Relaxed point defects in NbPO5 (P21/c)

Each is one defect in a periodic cell, named by the atoms that it adds and removes. Nearby atoms may have rearranged, and its site needn't be the most stable one. Unless it was free, the lattice is the bulk crystal's, which may come from another functional.

One interstitial Nb atom (Nb17O80P16, charge +5), loosely relaxed in r2SCAN:
113
Lattice="6.8089 -10.6523 -0.0156 -6.8089 -10.6523 0.0156 6.0491 0 -11.3037" pbc="T T T"
O 4.217 -17.376 -10.972
O 10.921 -12.152 -11.012
O 4.139 -12.076 -10.9
O 4.039 -6.848 -10.843
Nb 5.989 -2.321 -10.817
O 0.115 -11.427 -10.598
P 1.447 -14.658 -10.257
P 0.891 -10.003 -10.332
P 8.213 -9.333 -10.214
O 8.757 -5.397 -10.178
P 8.195 -14.694 -10.142
O 8.791 -10.747 -9.864
O 1.947 -5.432 -9.829
O 2.155 -10.468 -9.711
O 9.129 -8.27 -9.664
O 2.284 -13.584 -9.637
O 9.148 -13.619 -9.6
O 6.831 -9.245 -9.592
O 6.799 -3.882 -9.646
O 6.836 -14.545 -9.467
O -0.029 -9.213 -9.451
Nb 3.464 -17.288 -9.165
Nb 3.508 -11.973 -9.046
Nb 10.08 -11.903 -9.037
Nb 3.482 -6.467 -8.994
O 5.074 -2.413 -9.037
O 4.442 -15.755 -8.652
O 4.558 -10.469 -8.611
O 11.256 -10.536 -8.561
O 4.425 -4.949 -8.594
O 4.701 -18.446 -8.324
O 4.757 -13.12 -8.29
O 4.68 -7.78 -8.346
Nb 5.808 -9.281 -7.873
Nb 5.777 -14.68 -7.795
Nb -1.072 -9.272 -7.703
Nb 5.852 -3.929 -7.716
O 2.326 -17.089 -7.528
O 2.397 -11.939 -7.377
O 7.061 -10.867 -7.378
O 2.322 -6.726 -7.412
O 6.911 -16.252 -7.271
O 9.254 -12.048 -7.319
O 0.141 -10.843 -7.261
O 6.878 -5.473 -7.297
O 0.34 -13.291 -7.088
O 7.177 -7.951 -7.14
O 7.17 -13.372 -6.971
O 0.301 -8.066 -6.916
P 7.796 -12.024 -6.757
P 7.826 -6.633 -6.811
P 1.031 -11.939 -6.718
P 0.964 -6.713 -6.681
O 5.057 -9.493 -6.057
O 4.868 -3.855 -6.092
O 4.961 -14.731 -5.988
O -1.907 -9.428 -5.954
O 1.222 -17.132 -5.304
O 8.025 -11.765 -5.258
O 1.182 -11.875 -5.217
O 1.189 -6.501 -5.189
P 5.156 -9.25 -4.551
P -1.654 -14.472 -4.525
P 5.12 -14.527 -4.479
P -1.66 -9.21 -4.444
O 5.754 -7.872 -4.319
O -0.738 -15.611 -4.173
O -1.141 -13.101 -4.209
O 5.68 -13.132 -4.207
O -1.121 -7.812 -4.215
O 3.742 -9.3 -3.975
O 3.749 -4.046 -3.953
O 3.737 -14.682 -3.851
O 6.002 -10.352 -3.909
O -0.723 -10.277 -3.925
O -0.759 -4.949 -3.901
O -3.057 -9.352 -3.817
Nb 0.335 -17.288 -3.496
Nb 7.191 -11.924 -3.528
Nb 0.379 -11.908 -3.364
Nb 0.294 -6.567 -3.369
O 1.359 -2.859 -3.055
O 1.309 -18.847 -2.986
O 1.274 -13.542 -2.925
O 1.332 -8.164 -2.947
O 1.695 -16.222 -2.673
O 1.771 -10.853 -2.658
O -5.206 -10.859 -2.557
O 1.642 -5.484 -2.546
Nb 2.712 -9.215 -2.288
Nb 2.726 -3.926 -2.316
Nb 2.624 -14.658 -2.205
Nb -4.13 -9.263 -2.184
O -0.761 -17.18 -1.868
O 3.713 -12.917 -1.789
O -3.001 -12.99 -1.658
O -0.718 -11.954 -1.725
O 3.807 -7.598 -1.721
O -0.781 -6.715 -1.692
O -3.119 -7.626 -1.615
O 6.176 -12.384 -1.543
O 4.384 -10.484 -1.541
O -2.731 -10.514 -1.355
O -2.74 -15.765 -1.336
O 4.139 -15.806 -1.292
P 4.666 -11.912 -1.268
P 4.694 -6.495 -1.176
P -2.112 -11.875 -1.103
P -2.17 -6.569 -1.056
O 2.037 -9.273 -0.415
O 1.658 -3.501 -0.382
O 1.937 -14.506 -0.337
O -5.016 -9.301 -0.343

One interstitial Nb atom (Nb17O80P16, charge +4, atomic moments summing to 0.9 μB), loosely relaxed in r2SCAN:
113
Lattice="6.8089 -10.6523 -0.0156 -6.8089 -10.6523 0.0156 6.0491 0 -11.3037" pbc="T T T"
O 4.229 -17.384 -10.956
O 10.924 -12.196 -11.022
O 4.157 -12.078 -10.898
O 0.035 -11.346 -10.858
O 4.071 -6.819 -10.866
Nb 5.998 -2.406 -10.8
P 0.84 -10.088 -10.408
P 1.461 -14.712 -10.209
P 8.191 -14.71 -10.152
P 8.217 -9.359 -10.202
O 8.769 -5.454 -10.149
O 8.792 -10.778 -9.898
O 1.944 -5.452 -9.859
O 2.097 -10.591 -9.763
O 2.316 -13.642 -9.606
O 9.13 -13.644 -9.576
O 6.843 -9.269 -9.558
O 9.148 -8.309 -9.648
O 6.828 -3.951 -9.582
O 6.82 -14.576 -9.499
O -0.02 -9.272 -9.465
Nb 3.464 -17.313 -9.145
Nb 3.481 -11.97 -9.055
Nb 10.1 -11.934 -9.049
Nb 3.478 -6.492 -9.013
O 5.049 -2.445 -8.941
O 4.425 -15.766 -8.646
O 4.529 -10.473 -8.596
O 11.239 -10.529 -8.581
O 4.412 -4.992 -8.564
O 4.673 -7.808 -8.369
O 4.722 -18.452 -8.319
O 4.759 -13.121 -8.303
Nb 5.802 -9.299 -7.856
Nb 5.765 -14.674 -7.818
Nb -1.055 -9.301 -7.739
Nb 5.828 -3.913 -7.705
O 2.306 -17.117 -7.52
O 2.394 -11.945 -7.368
O 7.033 -10.893 -7.368
O 2.31 -6.745 -7.441
O 6.895 -16.275 -7.298
O 9.246 -12.033 -7.332
O 0.118 -10.888 -7.255
O 6.851 -5.485 -7.262
O 7.155 -7.962 -7.114
O 7.189 -13.397 -6.998
O 0.363 -13.329 -7.037
O 0.309 -8.091 -6.923
P 7.794 -12.042 -6.753
P 7.802 -6.636 -6.798
P 1.03 -11.963 -6.704
P 0.954 -6.727 -6.708
O 4.847 -3.841 -6.072
O 4.962 -14.74 -6.008
O 5.043 -9.481 -6.038
O -1.902 -9.431 -5.971
O 1.226 -17.14 -5.291
O 8.004 -11.797 -5.255
O 1.195 -11.86 -5.206
O 1.195 -6.5 -5.218
P -1.659 -14.457 -4.512
P 5.136 -14.516 -4.503
P -1.66 -9.199 -4.466
P 5.157 -9.22 -4.534
O 5.751 -7.84 -4.315
O -0.737 -15.593 -4.165
O -1.137 -13.086 -4.204
O 5.7 -13.126 -4.249
O -1.106 -7.801 -4.244
O 3.753 -14.668 -3.867
O -0.72 -10.262 -3.934
O 6.013 -10.314 -3.894
O 3.749 -9.281 -3.943
O -0.746 -4.94 -3.923
O 3.753 -4.023 -3.917
O -3.044 -9.326 -3.818
Nb 0.35 -17.262 -3.48
Nb 7.177 -11.897 -3.488
Nb 0.376 -11.888 -3.364
Nb 0.308 -6.562 -3.399
O 1.313 -18.815 -2.962
O 1.344 -2.835 -2.984
O 1.285 -13.517 -2.929
O 1.332 -8.15 -2.949
O 1.701 -16.18 -2.676
O -5.162 -10.824 -2.596
O 1.76 -10.829 -2.647
O 1.663 -5.477 -2.576
Nb 2.71 -9.2 -2.257
Nb 2.717 -3.915 -2.281
Nb 2.653 -14.613 -2.214
Nb -4.117 -9.235 -2.164
O -0.763 -17.163 -1.856
O 3.719 -12.879 -1.816
O 6.147 -12.217 -1.651
O -0.717 -11.946 -1.726
O 3.798 -7.573 -1.702
O -0.755 -6.685 -1.713
O -3.008 -12.966 -1.645
O -3.09 -7.587 -1.642
O 4.297 -10.444 -1.458
O 4.162 -15.775 -1.309
O -2.736 -15.747 -1.298
P 4.67 -11.872 -1.263
O -2.709 -10.491 -1.343
P 4.697 -6.48 -1.154
P -2.108 -11.86 -1.096
P -2.144 -6.537 -1.076
O 1.996 -9.239 -0.397
O 1.957 -14.491 -0.347
O -4.938 -9.232 -0.325
O 1.682 -3.572 -0.337

One interstitial P atom (Nb16O80P17, charge +3), loosely relaxed in r2SCAN:
113
Lattice="6.8089 -10.6523 -0.0156 -6.8089 -10.6523 0.0156 6.0491 0 -11.3037" pbc="T T T"
O 10.835 -12.185 -10.962
O 4.143 -17.39 -10.923
O 4.184 -12.07 -10.935
O 4.189 -6.731 -10.93
P 8.095 -14.83 -10.234
P 1.299 -14.68 -10.216
P 1.399 -9.408 -10.177
P 8.119 -9.344 -10.201
O 1.912 -5.517 -9.955
O 8.689 -5.432 -9.991
O 1.95 -10.796 -9.918
O 8.792 -10.724 -9.864
O 2.245 -13.635 -9.66
O 9.024 -8.265 -9.668
O 6.743 -14.684 -9.561
O 9.006 -13.712 -9.592
O 2.35 -8.347 -9.633
O 6.759 -9.338 -9.535
O 6.761 -3.993 -9.51
O 0.057 -9.254 -9.438
Nb 3.268 -17.211 -9.178
Nb 9.938 -12.104 -9.206
Nb 3.398 -12.03 -9.143
Nb 3.405 -6.741 -9.134
P -0.867 -11.826 -8.973
O -2.037 -10.703 -8.787
O 4.355 -15.805 -8.601
O 4.345 -10.449 -8.6
O 4.309 -5.045 -8.635
O 4.748 -13.129 -8.364
O 4.93 -2.338 -8.443
O 4.629 -18.48 -8.327
O 4.786 -7.749 -8.337
Nb 5.731 -14.67 -7.828
Nb 5.702 -9.386 -7.827
Nb -1.052 -9.1 -7.781
Nb 5.748 -4.243 -7.804
O -0.103 -11.305 -7.528
O 2.279 -17.256 -7.445
O 2.316 -12.02 -7.43
O 9.131 -11.964 -7.435
O 2.35 -6.62 -7.434
O 6.844 -16.313 -7.321
O 6.826 -11.018 -7.342
O 6.748 -5.816 -7.33
O 0.44 -13.639 -6.974
O 7.202 -13.474 -7.047
O 7.23 -8.231 -7.01
O 0.408 -8.1 -6.979
P 0.98 -12.248 -6.767
P 7.762 -6.844 -6.751
P 7.731 -12.08 -6.749
P 1.001 -6.68 -6.737
O 4.894 -4.096 -6.056
O 4.938 -14.735 -6.042
O -1.815 -9.489 -6.028
O 4.919 -9.439 -6.032
O 1.151 -17.204 -5.264
O 7.963 -11.863 -5.269
O 1.037 -11.773 -5.346
O 1.216 -6.507 -5.25
P -1.682 -14.53 -4.521
P 5.15 -14.537 -4.529
P -1.664 -9.211 -4.499
P 5.139 -9.215 -4.526
O -1.121 -13.143 -4.306
O 5.688 -13.145 -4.274
O -1.09 -7.822 -4.323
O 5.696 -7.826 -4.3
O -0.763 -15.622 -4.007
O 6.052 -10.296 -3.978
O -0.732 -4.966 -3.993
O 3.757 -14.697 -3.912
O -0.774 -10.285 -3.911
O -3.07 -9.3 -3.905
O 3.751 -9.331 -3.89
O 3.744 -3.996 -3.898
Nb 0.321 -17.263 -3.43
Nb 0.323 -11.934 -3.437
Nb 7.145 -11.924 -3.429
Nb 0.349 -6.595 -3.43
O 1.33 -13.516 -3.053
O 1.319 -18.834 -2.964
O 1.313 -8.195 -2.967
O 1.316 -2.862 -2.988
O 1.681 -16.175 -2.671
O 1.709 -10.863 -2.715
O 1.706 -5.528 -2.669
O -5.111 -10.843 -2.644
Nb 2.684 -14.602 -2.264
Nb -4.118 -9.258 -2.204
Nb 2.68 -9.275 -2.239
Nb 2.678 -3.929 -2.23
O -0.752 -17.315 -1.776
O 3.758 -12.943 -1.773
O -0.718 -12.029 -1.775
O -0.732 -6.659 -1.786
O -3.037 -12.954 -1.653
O 6.083 -12.004 -1.749
O -3.03 -7.622 -1.651
O 3.753 -7.633 -1.665
O -2.696 -15.807 -1.362
O 4.133 -15.798 -1.389
O -2.648 -10.481 -1.393
O 4.133 -10.488 -1.365
P 4.67 -11.889 -1.179
P -2.107 -11.871 -1.14
P -2.111 -6.53 -1.135
P 4.674 -6.543 -1.149
O 1.893 -14.506 -0.4
O 1.866 -9.265 -0.391
O -4.911 -9.191 -0.354
O 1.817 -3.838 -0.41

One interstitial P atom (Nb16O80P17, charge +4, atomic moments summing to 0.7 μB), loosely relaxed in r2SCAN:
113
Lattice="6.8089 -10.6523 -0.0156 -6.8089 -10.6523 0.0156 6.0491 0 -11.3037" pbc="T T T"
O 4.124 -17.378 -10.924
O 10.896 -12.143 -10.935
O 4.167 -12.049 -10.94
O 4.183 -6.748 -10.94
P 8.036 -14.884 -10.279
P 1.287 -14.652 -10.214
P 1.383 -9.439 -10.169
P 8.086 -9.303 -10.23
O 1.913 -5.53 -9.964
O 8.633 -5.427 -9.975
O 1.876 -10.845 -9.869
O 8.723 -10.737 -9.941
O 8.929 -13.707 -9.671
O 2.276 -13.647 -9.658
O 9.042 -8.291 -9.662
O 6.698 -14.736 -9.59
O 2.345 -8.384 -9.617
O 6.739 -9.309 -9.548
O 6.76 -3.898 -9.489
O 0.038 -9.254 -9.426
Nb 9.815 -12.113 -9.287
Nb 3.242 -17.18 -9.19
Nb 3.416 -12.035 -9.152
Nb 3.409 -6.767 -9.148
P -1.025 -11.803 -8.678
O -2.075 -10.665 -8.696
O 4.336 -5.064 -8.662
O 4.307 -15.764 -8.604
O 4.315 -10.433 -8.608
O 4.778 -13.103 -8.376
O 4.887 -2.36 -8.369
O 4.665 -18.382 -8.32
O 4.785 -7.753 -8.334
Nb 5.721 -14.666 -7.834
Nb 5.694 -9.398 -7.829
Nb -1.011 -8.966 -7.76
Nb 5.767 -4.329 -7.788
O 9.126 -11.951 -7.477
O -0.057 -11.359 -7.508
O 2.289 -17.291 -7.442
O 2.364 -12.075 -7.396
O 6.813 -11.033 -7.375
O 2.381 -6.574 -7.435
O 6.86 -16.282 -7.319
O 6.76 -5.877 -7.342
O 7.215 -13.481 -7.084
O 7.249 -8.284 -7.001
O 0.453 -8.042 -6.954
O 0.469 -13.701 -6.926
P 7.73 -12.083 -6.774
P 1.067 -12.346 -6.706
P 7.785 -6.903 -6.74
P 1.047 -6.607 -6.719
O 4.906 -4.111 -6.061
O 4.941 -14.724 -6.049
O -1.783 -9.492 -6.047
O 4.919 -9.441 -6.037
O 1.162 -17.239 -5.261
O 7.967 -11.867 -5.297
O 1.073 -11.794 -5.324
O 1.255 -6.437 -5.237
P -1.673 -14.534 -4.519
P 5.159 -14.527 -4.535
P -1.648 -9.21 -4.508
P 5.149 -9.214 -4.53
O -1.061 -7.823 -4.353
O -1.116 -13.144 -4.309
O 5.697 -13.136 -4.287
O 5.689 -7.82 -4.302
O -0.747 -15.624 -4.015
O 6.076 -10.288 -3.995
O -0.733 -4.962 -3.997
O 3.764 -14.674 -3.919
O -0.769 -10.296 -3.922
O 3.765 -9.353 -3.89
O -3.056 -9.283 -3.918
O 3.752 -4.005 -3.897
Nb 0.324 -17.268 -3.426
Nb 0.323 -11.935 -3.408
Nb 7.155 -11.919 -3.45
Nb 0.354 -6.587 -3.428
O 1.342 -13.511 -3.051
O 1.334 -8.188 -3.005
O 1.319 -2.861 -3.003
O 1.303 -18.845 -2.947
O 1.706 -16.184 -2.708
O -5.085 -10.85 -2.677
O 1.704 -10.858 -2.7
O 1.692 -5.522 -2.639
Nb 2.691 -14.611 -2.278
Nb 2.685 -9.264 -2.255
Nb -4.115 -9.258 -2.217
Nb 2.678 -3.925 -2.234
O -0.744 -17.296 -1.769
O -0.717 -12.038 -1.761
O 6.089 -11.985 -1.763
O -0.743 -6.682 -1.801
O 3.771 -12.962 -1.706
O -3.044 -12.943 -1.66
O -3.052 -7.618 -1.651
O 3.769 -7.631 -1.682
O -2.702 -15.799 -1.359
O 4.142 -15.796 -1.392
O -2.636 -10.469 -1.41
O 4.121 -10.49 -1.345
P 4.686 -11.88 -1.17
P 4.673 -6.534 -1.156
P -2.114 -11.864 -1.149
P -2.118 -6.534 -1.145
O 1.836 -14.567 -0.44
O 1.842 -9.202 -0.414
O 1.811 -3.809 -0.406
O -4.909 -9.235 -0.348

O in place of one Nb atom (Nb15O81P16, charge +1, atomic moments summing to 1.7 μB), loosely relaxed in r2SCAN:
112
Lattice="6.8089 -10.6523 -0.0156 -6.8089 -10.6523 0.0156 6.0491 0 -11.3037" pbc="T T T"
O 4.126 -17.46 -10.911
O 10.99 -12.086 -10.917
O 4.049 -11.997 -10.886
O 4.133 -6.834 -10.943
P 1.31 -14.708 -10.17
P 8.152 -14.733 -10.179
P 8.109 -9.422 -10.199
P 1.296 -9.339 -10.195
O -0.223 -9.193 -9.99
O 1.952 -16.076 -9.871
O 8.737 -10.776 -9.923
O 1.925 -5.444 -9.877
O 1.819 -10.71 -9.785
O 8.945 -8.266 -9.652
O 2.191 -13.601 -9.638
O 9.09 -13.636 -9.616
O 6.724 -9.356 -9.552
O 6.779 -14.575 -9.535
O 2.158 -8.268 -9.545
O 6.748 -3.998 -9.523
Nb 3.284 -17.337 -9.135
Nb 10.155 -12.078 -9.128
Nb 3.255 -11.951 -9.063
Nb 3.395 -6.69 -9.114
O 10.843 -9.969 -8.89
O 4.474 -15.984 -8.562
O 4.362 -5.079 -8.635
O 4.338 -10.48 -8.55
O 4.614 -13.191 -8.359
O 4.732 -7.794 -8.372
O 5.023 -19.94 -8.345
O 4.766 -18.627 -8.297
O 4.738 -2.348 -8.324
Nb 5.682 -14.62 -7.86
Nb 5.716 -9.365 -7.836
Nb 5.713 -4.017 -7.814
O 2.304 -17.286 -7.409
O 2.237 -11.951 -7.374
O 9.131 -11.941 -7.44
O 2.427 -6.592 -7.36
O 6.929 -16.235 -7.304
O 6.842 -10.96 -7.302
O 6.832 -5.628 -7.311
O -0.003 -10.861 -7.198
O 7.158 -13.427 -7.067
O 7.139 -8.103 -7.051
O 0.327 -7.976 -7.129
O 0.279 -13.401 -7.001
P 7.751 -12.059 -6.774
P 7.729 -6.734 -6.766
P 0.842 -12.005 -6.696
P 1.039 -6.636 -6.745
O 4.935 -14.764 -6.039
O -1.77 -9.87 -5.962
O 4.922 -9.415 -6.027
O 4.909 -4.104 -6.013
O 1.142 -17.194 -5.254
O 7.982 -11.886 -5.278
O 1.108 -11.9 -5.186
O 1.246 -6.53 -5.246
P -1.67 -14.562 -4.487
P 5.161 -14.582 -4.53
P -1.565 -9.342 -4.547
P 5.147 -9.234 -4.519
O -1.007 -7.929 -4.385
O 5.735 -13.205 -4.271
O 5.705 -7.851 -4.252
O -1.119 -13.178 -4.215
O -0.746 -15.648 -3.963
O 6.067 -10.327 -4.001
O -0.752 -5.042 -3.997
O 3.776 -14.692 -3.883
O 3.763 -9.382 -3.88
O -2.995 -9.326 -3.95
O 3.752 -4.052 -3.869
O -0.694 -10.318 -3.761
Nb 7.172 -11.954 -3.455
Nb 0.353 -6.68 -3.453
Nb 0.359 -17.279 -3.416
Nb 0.352 -11.988 -3.357
O 1.352 -18.87 -3.004
O 1.345 -8.243 -2.986
O 1.339 -2.885 -2.965
O 1.353 -13.581 -2.947
O -5.076 -10.866 -2.692
O 1.697 -5.568 -2.672
O 1.727 -16.216 -2.637
O 1.752 -10.929 -2.612
Nb -4.045 -9.289 -2.291
Nb 2.727 -14.63 -2.205
Nb 2.702 -9.321 -2.207
Nb 2.677 -3.993 -2.209
O 6.12 -12.003 -1.765
O -2.994 -7.624 -1.759
O -0.692 -6.719 -1.768
O -0.71 -17.348 -1.739
O 3.82 -12.972 -1.664
O -0.701 -12.117 -1.666
O 3.794 -7.667 -1.693
O -3.039 -13.004 -1.624
O -2.612 -10.528 -1.487
O 4.195 -15.827 -1.368
O 4.179 -10.494 -1.36
O -2.668 -15.851 -1.346
P -2.114 -11.914 -1.11
P 4.734 -11.884 -1.129
P -2.084 -6.579 -1.145
P 4.701 -6.588 -1.136
O 1.929 -14.513 -0.367
O -4.727 -9.197 -0.41
O 1.866 -9.227 -0.395
O 1.853 -3.932 -0.38

O in place of one Nb atom (Nb15O81P16, charge +3), loosely relaxed in r2SCAN:
112
Lattice="6.8089 -10.6523 -0.0156 -6.8089 -10.6523 0.0156 6.0491 0 -11.3037" pbc="T T T"
O 4.458 -6.601 -11.09
O 10.951 -12.197 -10.989
O 4.019 -17.539 -10.892
O 3.914 -11.913 -10.719
P 8.14 -14.831 -10.307
P 1.188 -14.571 -10.155
P 8.145 -9.368 -10.169
P 1.499 -9.093 -10.138
O 1.965 -5.524 -10.052
O 8.844 -10.72 -9.982
O 2.743 -8.275 -9.892
O 1.874 -15.942 -9.836
O 6.746 -14.643 -9.71
O 9.036 -13.741 -9.614
O 2.042 -13.441 -9.637
O 1.68 -10.512 -9.639
O 6.756 -9.426 -9.536
O 8.943 -8.263 -9.474
O 6.67 -3.877 -9.439
O 0.298 -8.284 -9.33
Nb 3.631 -6.565 -9.284
Nb 3.149 -17.178 -9.164
Nb 10.046 -12.195 -9.248
O 11.09 -9.889 -9.187
Nb 3.131 -11.824 -8.933
O 4.458 -15.984 -8.651
O 4.351 -4.911 -8.594
O 4.276 -10.415 -8.443
O 4.913 -7.653 -8.45
O 4.464 -13.185 -8.342
O 4.679 -2.234 -8.312
O 4.584 -20.018 -8.033
Nb 5.682 -14.587 -7.993
O 4.505 -18.733 -7.946
Nb 5.731 -9.274 -7.817
O 0.551 -8.241 -7.838
O 2.457 -6.611 -7.666
Nb 5.662 -3.875 -7.713
O 6.919 -16.31 -7.609
O 9.087 -11.852 -7.539
O 2.283 -17.141 -7.37
O 7.118 -13.351 -7.258
O 1.934 -11.56 -7.262
O 6.813 -10.874 -7.208
P 1.02 -6.781 -7.205
O 6.825 -5.484 -7.233
O 7.153 -8.005 -7.072
O 0.055 -13.094 -6.831
P 7.736 -12.019 -6.828
P 7.704 -6.631 -6.726
O -0.248 -10.482 -6.538
P 0.726 -11.819 -6.376
O 5.004 -14.78 -6.18
O 4.91 -9.267 -6.031
O 4.887 -4.019 -5.921
O -1.52 -10.517 -5.746
O 1.047 -7.006 -5.7
O 8.016 -12.002 -5.331
O 1.099 -17.17 -5.208
O 1.119 -11.827 -4.923
P 5.212 -14.671 -4.66
O -0.999 -8.177 -4.608
P 5.143 -9.27 -4.513
P -1.672 -14.528 -4.386
P -1.518 -9.568 -4.375
O 5.811 -13.325 -4.315
O -0.726 -5.197 -4.234
O -1.112 -13.161 -4.062
O 6.074 -10.415 -4.138
O 5.717 -7.926 -4.107
O 3.81 -14.768 -4.041
O -2.986 -9.553 -3.953
O -0.771 -15.655 -3.91
O 3.772 -9.505 -3.875
Nb 0.416 -6.816 -3.756
O 3.75 -4.01 -3.775
Nb 7.181 -11.989 -3.506
Nb 0.336 -17.284 -3.367
O -0.664 -10.343 -3.401
Nb 0.346 -12.069 -3.05
O 1.416 -8.322 -3.141
O 1.416 -18.856 -2.969
O 1.372 -13.65 -2.952
O 1.688 -5.622 -2.955
O 1.342 -2.902 -2.942
O -5.124 -10.857 -2.687
O 1.747 -16.246 -2.647
Nb 2.831 -14.694 -2.324
O 1.728 -10.986 -2.33
Nb 2.725 -9.351 -2.196
Nb -4.091 -9.324 -2.194
Nb 2.596 -4.077 -2.194
O -0.647 -6.873 -2.072
O 3.866 -13.004 -1.811
O 6.14 -12.012 -1.818
O 3.855 -7.73 -1.768
O -0.704 -17.3 -1.663
O 4.294 -15.911 -1.623
O -2.912 -7.751 -1.628
O -3.114 -13.105 -1.429
O -0.784 -12.21 -1.436
O -2.736 -10.608 -1.384
O 4.201 -10.523 -1.363
P -1.938 -6.63 -1.29
O 4.023 -5.281 -1.32
P 4.746 -11.926 -1.204
P 4.677 -6.633 -1.124
P -2.233 -11.977 -0.951
O 2.033 -14.519 -0.476
O 1.951 -9.074 -0.351
O 1.707 -3.949 -0.365
O -4.986 -9.081 -0.292

O in place of one Nb atom (Nb15O81P16, charge -1, atomic moments summing to 1.7 μB), loosely relaxed in r2SCAN:
112
Lattice="6.8089 -10.6523 -0.0156 -6.8089 -10.6523 0.0156 6.0491 0 -11.3037" pbc="T T T"
O 4.156 -17.45 -10.929
O 4.204 -12.148 -10.911
O 10.996 -12.041 -10.909
O 4.205 -6.711 -10.897
P 1.343 -14.764 -10.19
P 8.187 -14.741 -10.183
P 8.112 -9.459 -10.214
P 1.436 -9.417 -10.108
O 2.006 -10.797 -9.865
O 8.697 -10.829 -9.94
O 1.942 -5.469 -9.931
O 8.743 -5.502 -9.948
O 2.27 -13.696 -9.656
O -0.037 -9.287 -9.66
O 8.985 -8.313 -9.701
O 9.141 -13.663 -9.632
O 6.737 -9.336 -9.556
O 6.828 -14.602 -9.502
O 2.339 -8.335 -9.544
O 6.784 -4.028 -9.535
Nb 3.313 -17.382 -9.135
Nb 3.4 -12.096 -9.064
Nb 10.193 -12.067 -9.094
Nb 3.412 -6.665 -9.053
O 10.78 -10.056 -8.81
O 4.454 -15.984 -8.578
O 4.392 -10.509 -8.574
O 4.373 -5.052 -8.629
O 4.732 -13.241 -8.351
O 4.689 -18.663 -8.334
O 4.781 -7.769 -8.316
O 4.772 -2.372 -8.323
O 4.932 -19.984 -8.213
Nb 5.78 -14.77 -7.808
Nb 5.712 -9.379 -7.85
Nb 5.769 -4.043 -7.816
O -0.01 -11.099 -7.475
O 2.291 -17.285 -7.434
O 2.339 -12.076 -7.42
O 9.131 -12.001 -7.427
O 2.382 -6.537 -7.396
O 6.899 -16.305 -7.299
O 6.846 -11.002 -7.322
O 6.79 -5.715 -7.316
O 0.392 -13.549 -7.015
O 7.174 -13.472 -7.002
O 0.487 -8.173 -7.01
O 7.195 -8.175 -7.014
P 0.883 -12.078 -6.854
P 7.746 -12.085 -6.763
P 0.983 -6.821 -6.762
P 7.735 -6.783 -6.767
O 4.927 -14.762 -6.017
O -2.26 -9.515 -5.954
O 4.924 -9.441 -6.026
O 4.903 -4.121 -6.033
O 1.164 -17.196 -5.261
O 1.113 -11.914 -5.317
O 7.979 -11.859 -5.269
O 1.188 -6.48 -5.253
P -1.714 -9.222 -4.633
P -1.675 -14.564 -4.512
P 5.137 -14.516 -4.515
P 5.145 -9.206 -4.528
O -1.067 -7.84 -4.379
O -1.123 -13.174 -4.273
O 5.707 -13.134 -4.283
O 5.705 -7.818 -4.296
O -0.748 -15.636 -3.977
O -0.729 -10.274 -4.05
O 6.065 -10.282 -3.975
O 3.745 -14.615 -3.882
O 3.761 -9.326 -3.885
O -0.771 -4.954 -3.946
O 3.749 -4.044 -3.887
O -2.941 -9.258 -3.654
Nb 0.3 -11.874 -3.539
Nb 0.298 -6.636 -3.509
Nb 0.375 -17.276 -3.423
Nb 7.182 -11.905 -3.437
O 1.325 -13.482 -2.96
O 1.314 -8.185 -2.97
O 1.33 -2.852 -2.967
O 1.334 -18.837 -2.943
O 1.7 -16.156 -2.658
O 1.716 -10.858 -2.735
O 1.679 -5.533 -2.677
O -5.101 -10.824 -2.647
Nb 2.663 -14.539 -2.213
Nb 2.658 -9.285 -2.231
Nb 2.662 -3.986 -2.226
Nb -4.063 -9.246 -2.143
O -0.731 -17.341 -1.77
O -0.748 -11.963 -1.813
O 6.099 -11.974 -1.763
O -0.769 -6.692 -1.804
O 3.758 -7.633 -1.685
O -3.029 -12.986 -1.649
O 3.793 -12.926 -1.639
O -3.096 -7.558 -1.559
O -2.664 -15.824 -1.35
O 4.159 -15.757 -1.361
O 4.156 -10.458 -1.366
O -2.707 -10.523 -1.272
P -2.103 -11.911 -1.101
P 4.717 -11.841 -1.116
P 4.692 -6.567 -1.145
P -2.109 -6.496 -1.089
O 1.896 -14.486 -0.362
O 1.841 -9.262 -0.412
O 1.861 -3.929 -0.393
O -4.858 -9.185 -0.299
